Relaxed structures from a DFT study of the gas-phase silylation ScCl3 + SiH2Cl2 → Sc(SiHCl2)Cl2 + HCl

They can include metastable forms and fragments. Learned potentials proposed many of the starting structures.

A free molecule (4 Cl, 1 H, 1 Sc and 1 Si atoms, singlet), relaxed in ωB97X-D3(BJ):
7
pbc="F F F"
Sc -0.657 -1.201 0.124
Cl 0.657 -3.006 -0.299
Cl -2.926 -1.253 -0.017
Cl 0.236 0.456 1.719
Si 0.407 1.123 -0.449
H -0.132 2.5 -0.321
Cl 2.416 1.381 -0.757

The reactants' complex (5 Cl, 2 H, 1 Sc and 1 Si atoms, singlet), relaxed in ωB97X-D3(BJ):
9
pbc="F F F"
Sc 0.099 0.26 1.849
Cl 1.326 -1.534 1.087
Cl -1.277 -0.013 3.64
Cl 1.104 2.279 1.528
Cl -1.51 0.175 -0.157
Si -0.062 -0.293 -1.633
H 0.022 -1.755 -1.688
H 1.145 0.456 -1.27
Cl -0.848 0.424 -3.358
